Relaxed structures from a DFT study of the asymmetric 48.9° grain boundary (1 -4 0)/(-10 -2 7) (Σ51) in fluorite CoSi2

They can include metastable forms and reference structures, such as a clean host or a free molecule. Learned potentials proposed many of the starting structures, and made any amorphous part.

A form of the boundary (141 Co and 282 Si atoms), relaxed in r2SCAN:
423
Lattice="13.552 0 0.0017 4.1699 12.8946 0.0144 3.4804 0.406 30.8276" pbc="T T T"
Co 6.776 0 0
Co 3.663 4.302 0.03
Si 1.056 0.77 0.336
Si 11.437 5.062 0.311
Si 9.906 7.201 0.301
Si 8.362 9.34 0.303
Si 6.785 11.495 0.291
Si 13.008 2.935 0.354
Co 4.183 7.929 0.627
Co 14.579 12.251 0.637
Co 7.276 3.673 0.665
Si 10.431 10.866 0.949
Si 4.692 0.138 0.978
Si 3.129 2.279 0.998
Si 1.56 4.434 0.984
Si 13.549 6.584 0.977
Si 11.987 8.712 0.95
Co 4.7 11.625 1.246
Co 10.905 3.069 1.318
Co 7.849 7.319 1.324
Si 6.746 1.653 1.616
Si 15.646 8.065 1.563
Si 14.071 10.227 1.573
Si 12.503 12.38 1.605
Si 5.204 3.803 1.68
Si 3.674 5.927 1.658
Co 1.041 2.416 1.949
Co 11.448 6.678 1.925
Co 8.337 11.005 1.908
Si 10.392 1.028 2.225
Si 5.735 7.395 2.227
Si 4.202 9.601 2.195
Si 16.175 11.763 2.213
Si 8.83 3.219 2.321
Si 7.294 5.301 2.295
Co 4.677 1.763 2.623
Co 15.114 6.072 2.606
Co 11.962 10.336 2.63
Si 0.519 0.377 2.864
Si 12.496 2.564 2.904
Si 7.881 8.981 2.871
Si 6.248 11.127 2.858
Si 10.869 4.687 2.955
Si 9.386 6.83 2.952
Co 8.311 1.17 3.211
Co 15.694 9.707 3.163
Co 5.248 5.42 3.358
Si 13.03 6.222 3.528
Si 11.49 8.27 3.485
Si 9.847 10.515 3.484
Si 8.35 12.625 3.549
Si 2.583 1.917 3.591
Si 14.582 4.033 3.569
Co 11.972 0.535 3.818
Co 5.771 9.065 3.771
Co 8.776 4.856 4.019
Si 13.653 9.785 4.046
Si 11.979 12.089 4.103
Si 6.226 1.249 4.239
Si 3.124 5.534 4.176
Si 15.134 7.717 4.18
Si 4.672 3.371 4.271
Co 12.473 4.21 4.51
Co 6.252 12.75 4.513
Co 9.494 8.523 4.604
Si 15.67 11.38 4.704
Si 9.908 0.646 4.768
Si 3.689 9.184 4.772
Si 8.264 2.769 4.854
Si 5.249 7.124 4.875
Si 6.704 4.923 5.108
Co 13.013 7.919 5.202
Co 11.487 10.002 5.238
Co 9.93 12.036 5.233
Co 2.575 3.547 5.27
Si 7.349 8.644 5.292
Si 13.538 0.095 5.393
Si 5.748 10.687 5.387
Si 11.896 2.176 5.504
Si 8.893 6.511 5.553
Co 13.547 11.364 5.648
Si 10.379 4.278 5.654
Co 6.179 2.785 5.93
Co 3.111 7.146 5.859
Si 12.413 5.824 6.001
Si 7.77 12.152 6.055
Si 2.029 1.48 6.174
Si 13.955 3.691 6.165
Si 10.911 7.903 6.232
Co 17.231 10.875 6.337
Si 9.33 10.064 6.389
Co 9.752 2.233 6.479
Si 2.411 5.212 6.685
Si 5.589 0.837 6.753
Co 6.779 7.171 6.846
Si 14.685 7.528 6.756
Si 11.561 11.811 6.777
Si 4.107 2.977 6.974
Si 13.015 9.559 7.006
Co 13.477 1.718 7.12
Co 7.125 9.883 7.11
Si 13.687 12.971 7.142
Si 15.142 10.856 7.229
Co 10.506 5.918 7.311
Si 4.757 6.375 7.26
Si 16.782 8.851 7.45
Co 6.324 4.651 7.504
Si 7.641 2.658 7.701
Si 8.245 5.763 7.749
Co 12.634 7.42 7.66
Si 16.949 12.543 7.7
Co 3.571 0.8 7.817
Si 5.318 10.947 8.015
Co 11.404 3.423 8.354
Si 12.882 5.141 8.356
Si 5.502 8.494 8.396
Si 7.892 11.541 8.441
Si 9.89 1.814 8.687
Co 14.742 8.88 8.744
Co 9.221 9.81 8.758
Si 1.453 1.502 8.875
Si 10.549 7.849 8.929
Si 7.85 7.999 8.903
Si 10.8 11.366 8.904
Si 15.698 4.905 8.955
Co 15.03 12.449 8.975
Si 12.337 1.531 9.063
Co 3.255 2.978 9.202
Si 4.772 4.65 9.163
Si 13.433 10.827 9.312
Si 7.339 4.394 9.621
Co 9.168 6.154 9.671
Si 13.064 7.347 9.832
Si 15.979 10.535 9.795
Co 6.368 12.37 9.819
Si 4.042 0.966 9.959
Co 8.204 2.305 10.017
Si 9.916 4.008 10.024
Si 6.736 0.571 10.241
Si 15.575 7.097 10.156
Si 5.115 10.382 10.247
Co 14.016 5.329 10.328
Si 12.476 3.636 10.457
Si 7.707 10.129 10.513
Co 6.179 8.406 10.558
Si 9.292 0.29 10.679
Si 4.655 6.744 10.683
Si 15.126 3.308 10.832
Co 11.939 11.445 10.824
Co 13.607 1.575 10.887
Si 10.27 9.789 10.85
Si 7.361 6.489 11.127
Si 16.076 12.845 11.109
Co 5.741 4.813 11.194
Co 11.32 7.766 11.243
Si 4.166 3.098 11.326
Si 12.839 9.462 11.402
Si 6.712 2.784 11.74
Co 17.045 10.821 11.707
Si 18.605 12.516 11.677
Co 5.165 1.044 11.825
Si 9.884 6.072 11.756
Si 12.445 5.8 11.946
Si 15.556 9.165 11.908
Si 7.675 12.306 11.937
Si 9.28 2.468 12.132
Co 10.921 4.072 12.085
Co 16.572 7.216 12.203
Si 4.639 8.859 12.261
Si 15.042 5.507 12.396
Si 10.353 11.971 12.431
Co 8.735 10.329 12.491
Si 11.988 2.116 12.571
Co 10.356 0.493 12.679
Si 7.226 8.591 12.651
Si 4.122 5.256 12.813
Co 2.572 3.549 12.896
Si 12.949 11.697 12.877
Si 14.558 1.86 13.023
Si 9.812 8.341 13.014
Co 8.291 6.627 13.228
Si 6.724 4.962 13.281
Co 13.942 9.647 13.336
Si 15.51 11.389 13.327
Si 12.359 7.974 13.445
Si 3.585 1.548 13.465
Co 6.17 12.748 13.605
Si 9.329 4.606 13.728
Co 7.738 2.958 13.784
Si 18.146 11.059 13.756
Si 6.193 1.259 13.889
Si 15.036 7.679 13.928
Co 13.459 6.035 13.967
Si 11.928 4.324 14.14
Si 7.203 10.78 14.164
Si 8.78 0.971 14.322
Si 4.075 7.404 14.315
Co 5.657 9.086 14.267
Si 14.521 4.042 14.506
Co 11.389 12.176 14.468
Co 12.968 2.341 14.62
Si 9.796 10.509 14.553
Si 11.39 0.672 14.757
Si 6.699 7.117 14.802
Co 5.122 5.437 14.876
Si 3.581 3.744 14.96
Si 12.414 10.189 14.992
Co 10.838 8.519 15.056
Si 13.974 0.358 15.2
Si 9.319 6.808 15.249
Co 16.572 11.572 15.335
Si 6.191 3.46 15.415
Si 15.015 9.873 15.411
Co 4.634 1.762 15.491
Si 11.887 6.526 15.578
Si 7.232 12.976 15.627
Si 8.792 3.144 15.835
Co 10.368 4.815 15.77
Si 17.625 9.59 15.866
Si 14.507 6.217 16.025
Co 16.085 7.897 15.951
Si 9.816 12.662 16.07
Co 8.238 10.993 16.206
Si 11.41 2.825 16.274
Si 6.685 9.291 16.321
Co 9.817 1.158 16.358
Si 17.131 5.93 16.512
Si 12.426 12.363 16.505
Co 15.549 4.248 16.559
Si 14.003 2.554 16.662
Si 9.278 9.009 16.687
Si 6.17 5.654 16.899
Co 7.747 7.299 16.86
Si 15.013 12.075 16.938
Co 13.468 10.376 17.043
Si 3.06 2.275 17.071
Si 11.877 8.728 17.098
Co 15.036 0.586 17.222
Si 8.847 5.36 17.381
Si 17.621 11.785 17.362
Si 5.696 1.945 17.5
Co 7.264 3.687 17.49
Si 14.482 8.371 17.546
Co 12.915 6.707 17.599
Si 11.394 4.993 17.812
Si 6.648 11.474 17.804
Co 18.634 9.784 17.931
Si 8.257 1.636 17.95
Si 17.084 8.078 18.014
Co 10.85 12.84 18.148
Si 13.98 4.743 18.175
Co 12.471 3.005 18.336
Si 9.218 11.218 18.256
Si 10.853 1.363 18.395
Si 6.164 7.827 18.431
Si 16.567 4.475 18.566
Co 4.634 6.118 18.624
Co 10.285 9.261 18.742
Si 11.926 10.865 18.695
Si 13.531 1.028 18.89
Si 5.65 4.168 18.919
Si 8.761 7.534 18.88
Co 16.041 12.289 19.002
Si 2.601 0.818 19.149
Co 4.161 2.513 19.12
Si 11.322 7.261 19.07
Si 14.494 10.55 19.086
Si 8.367 3.871 19.425
Si 17.04 10.236 19.501
Co 9.886 5.568 19.584
Co 15.465 8.521 19.633
Si 5.13 0.489 19.718
Si 13.845 6.845 19.699
Co 7.599 11.759 19.939
Co 9.267 1.889 20.002
Si 10.936 3.545 19.976
Si 6.08 10.026 19.994
Si 16.551 6.59 20.144
Si 11.914 13.044 20.147
Si 13.499 3.205 20.313
Co 15.027 4.928 20.268
Si 8.731 9.698 20.37
Co 7.19 8.005 20.499
Si 16.091 2.952 20.579
Si 14.47 12.763 20.585
Si 5.631 6.237 20.671
Si 11.29 9.326 20.803
Co 13.002 11.029 20.81
Si 17.164 12.368 20.868
Co 14.838 0.964 21.007
Si 5.227 2.798 21.032
Si 8.142 5.986 20.995
Co 12.038 7.18 21.156
Si 13.867 8.939 21.206
Si 7.773 2.507 21.515
Co 17.951 10.355 21.625
Si 16.434 8.684 21.664
Si 8.869 11.803 21.764
Co 6.176 0.885 21.852
Si 10.406 1.968 21.923
Si 13.356 5.335 21.924
Si 10.657 5.485 21.898
Si 5.508 8.429 21.872
Si 19.753 11.832 21.951
Co 11.985 3.523 22.068
Co 6.464 4.454 22.082
Si 11.316 11.52 22.14
Si 13.314 1.792 22.385
Si 15.704 4.839 22.431
Si 8.324 8.193 22.471
Co 9.802 9.911 22.473
Si 15.888 2.386 22.812
Co 17.635 12.534 23.01
Si 4.257 0.791 23.127
Si 12.961 7.571 23.078
Si 13.565 10.676 23.125
Co 8.573 5.914 23.167
Co 14.882 8.683 23.323
Si 4.424 4.483 23.377
Co 10.7 7.416 23.515
Si 6.064 2.478 23.597
Si 16.449 6.959 23.566
Si 7.519 0.363 23.685
Co 14.081 3.451 23.717
Co 7.729 11.616 23.707
Si 8.191 3.775 23.821
Si 17.099 10.357 23.852
Si 9.645 1.523 24.05
Co 14.427 6.163 23.98
Si 6.521 5.806 24.071
Si 18.795 8.122 24.142
Si 15.617 12.497 24.074
Co 11.454 11.101 24.348
Si 11.876 3.27 24.438
Co 3.975 2.459 24.489
Si 10.295 5.431 24.594
Si 7.251 9.643 24.662
Si 19.177 11.853 24.653
Si 13.436 1.182 24.772
Si 8.794 7.51 24.825
Co 15.027 10.549 24.897
Co 18.095 6.187 24.968
Co 7.659 1.97 25.179
Si 10.827 9.055 25.173
Si 12.313 6.823 25.273
Si 9.31 11.158 25.323
Si 3.499 0.344 25.419
Si 15.458 2.646 25.439
Si 13.857 4.689 25.535
Co 11.276 1.298 25.594
Co 9.719 3.332 25.589
Co 8.194 5.415 25.625
Co 18.631 9.787 25.556
Si 14.502 8.41 25.718
Si 15.957 6.21 25.952
Si 12.942 10.565 25.972
Si 5.537 1.954 26.123
Si 17.517 4.15 26.054
Si 11.298 12.687 26.059
Co 11.712 4.811 26.223
Co 14.954 0.584 26.314
Co 8.733 9.124 26.316
Si 6.072 5.617 26.647
Si 16.534 9.963 26.556
Si 14.98 12.085 26.588
Si 9.228 1.245 26.723
Si 18.082 7.8 26.65
Si 7.553 3.548 26.781
Co 12.43 8.478 26.808
Co 9.234 12.799 27.009
Co 15.435 4.269 27.056
Si 18.623 11.417 27.235
Si 12.856 0.709 27.278
Si 11.359 2.819 27.342
Si 9.717 5.064 27.342
Si 8.176 7.112 27.299
Si 6.624 9.301 27.258
Co 15.959 7.914 27.468
Co 12.895 12.164 27.615
Co 5.512 3.627 27.664
Si 11.82 6.504 27.875
Si 10.337 8.647 27.872
Si 8.71 10.77 27.923
Si 14.958 2.207 27.969
Si 13.325 4.353 27.955
Si 20.687 12.957 27.963
Co 9.244 2.998 28.197
Co 6.092 7.261 28.221
Co 16.53 11.571 28.204
Si 13.912 8.033 28.532
Si 12.376 10.114 28.506
Si 5.031 1.571 28.614
Si 17.004 3.733 28.632
Si 15.471 5.938 28.599
Si 10.814 12.306 28.601
Co 12.869 2.328 28.918
Co 9.758 6.656 28.902
Co 20.165 10.918 28.877
Si 16.002 9.531 29.147
Si 8.703 0.953 29.222
Si 17.532 7.407 29.168
Si 14.461 11.681 29.21
Si 7.135 3.107 29.254
Si 5.56 5.269 29.264
Co 13.357 6.015 29.503
Co 10.301 10.265 29.509
Co 16.506 1.709 29.581
Si 7.657 6.75 29.85
Si 19.646 8.9 29.843
Si 18.077 11.055 29.829
Si 16.514 13.196 29.849
Si 10.775 2.468 29.878
Si 9.219 4.622 29.877
Co 6.627 1.083 30.19
Co 17.023 5.404 30.2
Co 13.93 9.661 30.162
Si 14.421 1.839 30.536
Si 12.844 3.993 30.524
Si 11.3 6.133 30.526
Si 9.769 8.272 30.515
Si 8.198 10.398 30.473
Si 20.15 12.564 30.49
Co 17.543 9.031 30.797

A form of the boundary (141 Co and 282 Si atoms), relaxed in r2SCAN:
423
Lattice="13.552 0 -0.0043 4.1699 12.8946 0.005 3.4209 0.3299 30.8002" pbc="T T T"
Co 6.776 0 0
Co 3.665 4.317 0.029
Si 1.054 0.77 0.333
Si 13.003 2.937 0.347
Si 11.436 5.065 0.308
Si 9.897 7.194 0.296
Si 8.356 9.333 0.307
Si 6.782 11.498 0.285
Co 14.579 12.249 0.637
Co 7.282 3.677 0.661
Co 4.195 7.94 0.656
Si 11.983 8.702 0.949
Si 10.43 10.864 0.945
Si 4.694 0.134 0.969
Si 3.125 2.29 0.984
Si 1.554 4.44 0.969
Si 13.53 6.57 0.971
Co 4.699 11.623 1.247
Co 10.908 3.07 1.315
Co 7.846 7.325 1.337
Si 6.749 1.658 1.612
Si 15.642 8.054 1.561
Si 14.067 10.218 1.571
Si 12.505 12.371 1.601
Si 5.21 3.813 1.675
Si 3.675 5.933 1.66
Co 1.036 2.425 1.938
Co 11.426 6.679 1.937
Co 8.333 10.996 1.902
Si 10.396 1.026 2.225
Si 4.22 9.603 2.222
Si 16.171 11.751 2.21
Si 8.833 3.217 2.32
Si 7.297 5.298 2.293
Si 5.75 7.43 2.266
Co 4.678 1.772 2.601
Co 15.104 6.066 2.599
Co 11.959 10.324 2.621
Si 6.249 11.138 2.839
Si 0.507 0.389 2.852
Si 12.492 2.555 2.903
Si 7.865 8.975 2.91
Si 10.873 4.681 2.959
Si 9.369 6.843 2.982
Co 8.315 1.161 3.203
Co 15.69 9.69 3.159
Co 5.253 5.43 3.349
Si 13.017 6.207 3.523
Si 11.44 8.272 3.5
Si 9.851 10.511 3.469
Si 8.361 12.639 3.508
Si 2.587 1.939 3.565
Si 14.582 4.031 3.568
Co 11.969 0.523 3.82
Co 5.785 9.1 3.858
Co 8.784 4.853 4.016
Si 13.644 9.758 4.035
Si 11.988 12.075 4.094
Si 6.227 1.237 4.218
Si 3.124 5.527 4.161
Si 15.123 7.701 4.178
Si 4.68 3.377 4.255
Co 12.48 4.187 4.519
Co 6.253 12.79 4.477
Co 9.441 8.569 4.665
Si 15.675 11.369 4.697
Si 9.905 0.629 4.761
Si 8.263 2.762 4.847
Si 3.67 9.159 4.76
Si 5.266 7.125 4.87
Si 6.714 4.911 5.103
Co 12.98 7.892 5.186
Co 11.485 9.992 5.224
Co 9.939 12.026 5.208
Co 2.584 3.546 5.262
Si 5.747 10.788 5.344
Si 13.534 0.089 5.395
Si 11.895 2.151 5.518
Si 7.323 8.711 5.457
Si 10.369 4.255 5.65
Si 8.87 6.513 5.566
Co 13.555 11.335 5.638
Co 6.17 2.747 5.896
Co 3.1 7.124 5.856
Si 12.388 5.806 5.994
Si 7.812 12.258 5.965
Si 2.022 1.5 6.167
Si 13.948 3.649 6.174
Si 10.894 7.898 6.251
Co 17.256 10.847 6.328
Si 9.3 10.1 6.424
Co 9.747 2.204 6.473
Si 15.929 5.193 6.688
Si 14.65 7.464 6.728
Si 5.599 0.819 6.778
Co 6.81 7.062 6.812
Si 11.557 11.789 6.767
Si 4.1 2.943 6.978
Si 13 9.535 7.001
Co 13.488 1.667 7.139
Si 4.846 6.151 7.098
Si 13.671 12.947 7.131
Si 15.131 10.861 7.215
Co 10.501 5.878 7.311
Si 16.703 8.906 7.376
Co 6.318 4.532 7.507
Si 7.635 2.575 7.683
Si 8.249 5.65 7.735
Co 12.616 7.389 7.653
Si 17.001 12.481 7.747
Co 3.522 0.722 7.797
Si 5.286 10.613 7.923
Si 7.728 11.292 8.18
Co 11.381 3.388 8.341
Si 12.862 5.111 8.361
Si 5.401 8.18 8.444
Co 3.31 6.918 8.496
Si 9.873 1.773 8.683
Co 14.73 8.83 8.706
Co 9.207 9.75 8.718
Si 10.505 7.79 8.925
Si 7.841 7.897 8.872
Si 10.793 11.295 8.882
Si 1.418 1.378 8.962
Si 15.641 4.868 8.96
Co 15.022 12.409 8.964
Si 12.309 1.497 9.064
Si 4.692 4.627 9.124
Co 3.189 2.914 9.183
Si 13.422 10.768 9.297
Si 7.306 4.324 9.623
Co 9.139 6.075 9.666
Co 6.407 12.177 9.739
Si 13.02 7.304 9.827
Si 15.959 10.489 9.782
Si 4.012 0.881 9.919
Co 8.18 2.237 10.016
Si 9.883 3.945 10.026
Si 6.708 0.513 10.225
Si 5.097 10.316 10.243
Co 13.968 5.286 10.347
Si 15.475 7.059 10.271
Si 7.694 10.093 10.435
Si 12.42 3.605 10.46
Si 4.538 6.76 10.59
Co 6.187 8.359 10.556
Si 9.269 0.232 10.669
Si 15.077 3.258 10.839
Si 10.233 9.74 10.822
Co 11.92 11.388 10.806
Co 13.514 1.571 10.924
Co 5.665 4.796 11.144
Si 7.329 6.433 11.099
Si 16.047 12.803 11.11
Co 11.284 7.717 11.238
Si 4.114 3.047 11.293
Si 12.799 9.415 11.41
Si 18.596 12.49 11.594
Si 6.661 2.753 11.71
Co 17.025 10.777 11.692
Co 5.121 0.997 11.794
Si 9.848 6.023 11.753
Si 15.532 9.125 11.914
Si 7.639 12.242 11.884
Si 12.398 5.748 11.959
Si 9.243 2.41 12.128
Co 10.868 4.025 12.093
Si 4.615 8.8 12.241
Co 16.537 7.176 12.255
Si 15.013 5.453 12.405
Si 10.324 11.925 12.405
Co 8.707 10.284 12.457
Si 11.931 2.073 12.592
Si 7.199 8.547 12.635
Co 10.32 0.435 12.677
Si 4.074 5.211 12.787
Co 2.537 3.495 12.887
Si 12.914 11.648 12.868
Si 14.516 1.813 13.015
Si 9.773 8.294 12.998
Si 6.677 4.91 13.24
Co 8.249 6.576 13.211
Co 13.909 9.605 13.335
Si 15.483 11.341 13.319
Si 3.551 1.498 13.441
Si 12.328 7.925 13.44
Co 6.138 12.701 13.561
Si 9.282 4.555 13.722
Si 18.116 11.022 13.729
Co 7.691 2.905 13.761
Si 6.146 1.209 13.865
Si 14.994 7.64 13.944
Co 13.426 5.986 13.972
Si 11.891 4.272 14.135
Si 7.17 10.735 14.128
Co 5.625 9.046 14.249
Si 8.741 0.923 14.313
Si 4.045 7.361 14.325
Si 14.487 3.99 14.501
Si 9.759 10.46 14.529
Co 11.348 12.127 14.451
Co 12.939 2.291 14.63
Si 11.356 0.625 14.752
Co 5.085 5.382 14.842
Si 6.655 7.068 14.775
Si 3.539 3.694 14.95
Co 10.803 8.472 15.04
Si 12.382 10.145 14.987
Si 13.955 0.31 15.193
Si 9.284 6.761 15.228
Co 16.545 11.53 15.325
Si 6.15 3.408 15.392
Si 14.983 9.831 15.409
Co 4.588 1.71 15.476
Si 11.849 6.479 15.573
Si 7.178 12.93 15.608
Si 8.751 3.094 15.814
Co 10.33 4.768 15.761
Si 17.594 9.546 15.851
Si 14.478 6.172 16.027
Co 16.048 7.858 15.959
Si 9.777 12.615 16.049
Co 8.194 10.948 16.171
Co 9.785 1.112 16.35
Si 11.374 2.78 16.272
Si 6.646 9.249 16.3
Si 17.088 5.878 16.476
Si 12.392 12.317 16.488
Co 15.508 4.194 16.553
Si 13.963 2.504 16.673
Si 9.242 8.968 16.666
Co 7.707 7.253 16.829
Si 6.139 5.6 16.857
Si 14.987 12.031 16.936
Co 13.442 10.334 17.04
Si 3.017 2.218 17.072
Si 11.851 8.684 17.079
Co 14.995 0.538 17.24
Si 8.805 5.314 17.361
Si 17.582 11.742 17.36
Si 5.65 1.899 17.482
Co 7.224 3.635 17.467
Co 12.884 6.664 17.59
Si 14.456 8.329 17.561
Si 11.36 4.946 17.803
Si 6.617 11.427 17.786
Si 8.219 1.591 17.934
Co 18.596 9.744 17.914
Si 17.059 8.028 18.014
Co 10.813 12.805 18.124
Si 13.934 4.692 18.167
Si 9.202 11.166 18.209
Co 12.426 2.956 18.344
Si 10.809 1.314 18.396
Si 6.12 7.787 18.396
Co 4.596 6.064 18.547
Si 16.518 4.439 18.56
Co 10.265 9.214 18.708
Si 11.89 10.83 18.673
Si 8.735 7.492 18.842
Si 13.494 0.997 18.917
Si 5.601 4.114 18.887
Si 11.285 7.216 19.048
Co 16.012 12.243 19.007
Co 4.108 2.463 19.109
Si 14.472 10.487 19.091
Si 2.537 0.749 19.207
Si 8.334 3.824 19.392
Si 17.019 10.192 19.509
Co 9.849 5.523 19.563
Si 5.086 0.437 19.692
Si 13.804 6.807 19.702
Co 15.468 8.444 19.657
Co 7.619 11.668 19.877
Co 9.213 1.852 19.995
Si 10.9 3.5 19.979
Si 6.056 9.981 19.962
Si 11.864 13.007 20.132
Co 14.946 4.881 20.245
Si 16.595 6.479 20.211
Si 8.713 9.635 20.341
Si 13.439 3.146 20.366
Si 5.658 6.18 20.53
Co 7.165 7.954 20.454
Si 16.036 2.924 20.558
Si 14.425 12.727 20.576
Si 11.25 9.295 20.775
Co 12.953 11.002 20.785
Si 17.121 12.358 20.882
Si 5.174 2.75 21.02
Si 8.113 5.935 20.974
Co 14.726 1.062 21.062
Co 11.994 7.165 21.135
Si 13.827 8.916 21.178
Si 7.711 2.471 21.504
Co 17.944 10.325 21.618
Si 16.441 8.613 21.678
Si 8.824 11.743 21.737
Co 6.111 0.831 21.837
Si 5.492 8.372 21.841
Si 19.715 11.862 21.839
Si 10.34 1.945 21.919
Si 13.292 5.342 21.929
Si 10.628 5.45 21.876
Co 11.926 3.49 22.083
Co 6.403 4.41 22.095
Si 11.26 11.466 22.118
Co 17.823 6.322 22.305
Si 15.732 5.06 22.357
Si 8.271 8.129 22.44
Co 9.752 9.852 22.46
Si 13.405 1.948 22.621
Si 15.847 2.627 22.878
Co 17.611 12.518 23.004
Si 4.132 0.759 23.054
Co 8.517 5.85 23.148
Si 12.884 7.59 23.066
Si 13.498 10.664 23.118
Co 14.815 8.708 23.294
Si 4.43 4.334 23.425
Co 10.632 7.361 23.49
Si 6.002 2.378 23.586
Si 7.462 0.293 23.67
Si 16.287 7.089 23.703
Co 7.645 11.572 23.662
Si 8.133 3.705 23.8
Si 17.033 10.296 23.823
Si 9.576 1.45 24.035
Co 14.323 6.178 23.989
Si 15.534 12.421 24.023
Si 6.483 5.776 24.073
Si 5.204 8.046 24.113
Co 11.386 11.035 24.328
Si 11.833 3.14 24.377
Co 3.877 2.393 24.473
Si 10.239 5.341 24.55
Si 7.185 9.591 24.627
Si 19.111 11.74 24.634
Si 13.321 0.982 24.837
Si 8.745 7.433 24.807
Co 18.033 6.116 24.945
Co 14.963 10.493 24.905
Co 7.578 1.905 25.163
Si 12.263 6.726 25.235
Si 10.764 8.984 25.151
Si 13.81 4.528 25.345
Si 9.238 11.088 25.283
Si 7.599 13.15 25.406
Si 15.386 2.452 25.457
Co 18.549 9.694 25.54
Co 11.194 1.214 25.593
Co 9.648 3.247 25.577
Co 8.153 5.347 25.615
Si 14.419 8.329 25.698
Si 15.867 6.114 25.932
Si 17.463 4.08 26.041
Si 12.87 10.478 25.954
Si 11.228 12.611 26.04
Si 5.458 1.871 26.104
Co 11.692 4.67 26.136
Co 14.88 0.449 26.324
Co 8.653 9.052 26.282
Si 16.453 9.863 26.546
Si 6.01 5.539 26.623
Si 18.009 7.713 26.641
Si 14.906 12.003 26.584
Si 9.145 1.164 26.707
Si 7.489 3.482 26.766
Co 12.349 8.387 26.785
Co 15.348 4.14 26.943
Co 9.164 12.716 26.981
Si 6.551 9.208 27.233
Si 18.546 11.301 27.236
Si 12.772 0.601 27.293
Si 11.282 2.728 27.332
Si 9.693 4.968 27.302
Si 8.116 7.033 27.278
Co 15.88 7.809 27.452
Co 5.443 3.55 27.642
Co 12.818 12.079 27.598
Si 11.764 6.397 27.819
Si 10.26 8.559 27.842
Si 13.268 4.265 27.891
Si 8.641 10.685 27.898
Si 20.626 12.851 27.949
Si 14.884 2.102 27.962
Co 9.174 2.916 28.18
Co 6.029 7.174 28.202
Co 16.455 11.468 28.2
Si 15.383 5.81 28.536
Si 13.836 7.941 28.508
Si 12.3 10.023 28.481
Si 4.962 1.489 28.591
Si 16.913 3.637 28.579
Si 10.737 12.213 28.576
Co 12.8 2.244 28.899
Co 9.707 6.561 28.864
Co 20.097 10.815 28.863
Si 17.458 7.307 29.141
Si 15.923 9.426 29.126
Si 8.628 0.869 29.2
Si 7.066 3.022 29.23
Si 5.491 5.186 29.24
Si 14.384 11.582 29.189
Co 13.287 5.915 29.464
Co 10.225 10.17 29.486
Co 16.434 1.616 29.555
Si 7.603 6.67 29.83
Si 19.579 8.799 29.832
Si 18.008 10.95 29.817
Si 16.439 13.105 29.832
Si 10.703 2.376 29.856
Si 9.15 4.537 29.852
Co 16.938 5.299 30.145
Co 13.851 9.562 30.14
Co 6.554 0.991 30.164
Si 14.351 1.742 30.516
Si 12.777 3.906 30.494
Si 11.236 6.046 30.505
Si 9.697 8.175 30.494
Si 8.13 10.303 30.454
Si 20.079 12.47 30.468
Co 17.468 8.922 30.772
